Relaxed surfaces of ZnSnO3 (R-3)

Miller indices refer to the conventional cell with roughly a = 5.3 Å, c = 14.1 Å. A slab's termination, or an adsorbate's site, needn't be the most stable one. Unless it was free, the lattice is the bulk crystal's, which may come from another functional.

A (11-20) slab (24 O, 8 Sn and 8 Zn atoms), relaxed in r2SCAN+rVV10 with the first 14 atoms held:
40
Lattice="5.5718 0 0 0.5517 7.6624 0 0 0 24.3072" pbc="T T F"
Zn 4.368 1.037 10.831
Sn 1.316 2.687 10.831
Sn 4.808 4.975 10.831
Zn 1.755 6.626 10.831
O 1.162 4.564 11.602
O 5.218 6.878 11.658
O 2.888 1.931 11.878
O 0.174 1.901 12.429
O 3.967 4.615 12.649
O 2.451 6.93 12.705
Sn 1.746 1.144 13.476
Zn 4.265 2.795 13.476
Zn 1.858 4.868 13.476
Sn 4.377 6.518 13.476
O 0.208 1.949 7.134
O 3.765 4.621 7.437
O 2.417 6.963 7.38
Zn 4.547 2.981 8.098
Sn 1.601 1.118 8.177
Sn 4.213 6.442 8.168
Zn 1.946 4.829 8.299
O 3.627 0.709 8.834
O 2.14 2.992 9.009
O 5.901 5.715 9.107
O 3.209 5.743 9.866
O 0.859 0.764 10.049
O 4.954 3.101 10.083
O 3.68 0.73 14.224
O 2.203 3.068 14.259
O 5.976 5.75 14.442
O 3.284 5.779 15.201
O 0.922 0.839 15.298
O 5.006 3.123 15.473
Zn 1.667 6.664 16.008
Sn 1.461 2.713 16.13
Sn 4.973 5.052 16.139
Zn 4.086 0.851 16.209
O 1.196 4.531 16.927
O 5.42 6.873 16.871
O 2.854 1.882 17.173

A (11-20) slab (36 O, 12 Sn and 12 Zn atoms), relaxed in r2SCAN+rVV10 with the first 22 atoms held:
60
Lattice="5.5718 0 0 0.5517 7.6624 0 0 0 29.596" pbc="T T F"
O 2.888 1.931 11.878
O 0.174 1.901 12.429
O 3.967 4.615 12.649
O 2.451 6.93 12.705
Sn 1.746 1.144 13.476
Zn 4.265 2.795 13.476
Zn 1.858 4.868 13.476
Sn 4.377 6.518 13.476
O 3.672 0.733 14.247
O 2.156 3.047 14.302
O 5.949 5.762 14.523
O 3.236 5.732 15.073
O 0.906 0.784 15.294
O 4.961 3.098 15.349
Zn 4.368 1.037 16.12
Sn 1.316 2.687 16.12
Sn 4.808 4.975 16.12
Zn 1.755 6.626 16.12
O 1.162 4.564 16.891
O 5.218 6.878 16.947
O 2.888 1.931 17.167
O 0.174 1.901 17.718
O 0.202 2.098 7.131
O 2.347 7.033 7.324
O 3.604 4.623 7.411
Zn 4.465 3.031 8.088
Sn 4.093 6.43 8.142
Sn 1.542 1.16 8.152
Zn 1.832 4.785 8.319
O 3.593 0.709 8.776
O 2.142 2.975 9.05
O 5.797 5.682 9.037
O 3.139 5.768 9.873
O 0.808 0.769 10.022
O 4.922 3.101 10.072
Zn 4.288 1.046 10.669
Sn 4.77 4.982 10.812
Sn 1.28 2.67 10.851
Zn 1.692 6.675 10.898
O 1.13 4.582 11.573
O 5.191 6.884 11.614
O 3.994 4.609 17.982
O 2.483 6.911 18.023
Sn 1.781 1.161 18.745
Zn 1.922 4.818 18.698
Sn 4.416 6.511 18.784
Zn 4.345 2.785 18.927
O 3.711 0.73 19.524
O 2.254 3.062 19.574
O 0.475 5.725 19.723
O 0.919 0.856 20.546
O 3.388 5.812 20.559
O 5.041 3.122 20.82
Zn 1.781 6.708 21.277
Sn 1.52 2.671 21.444
Zn 4.169 0.8 21.508
Sn 5.092 5.064 21.454
O 5.581 6.871 22.185
O 1.267 4.461 22.272
O 2.86 1.733 22.465
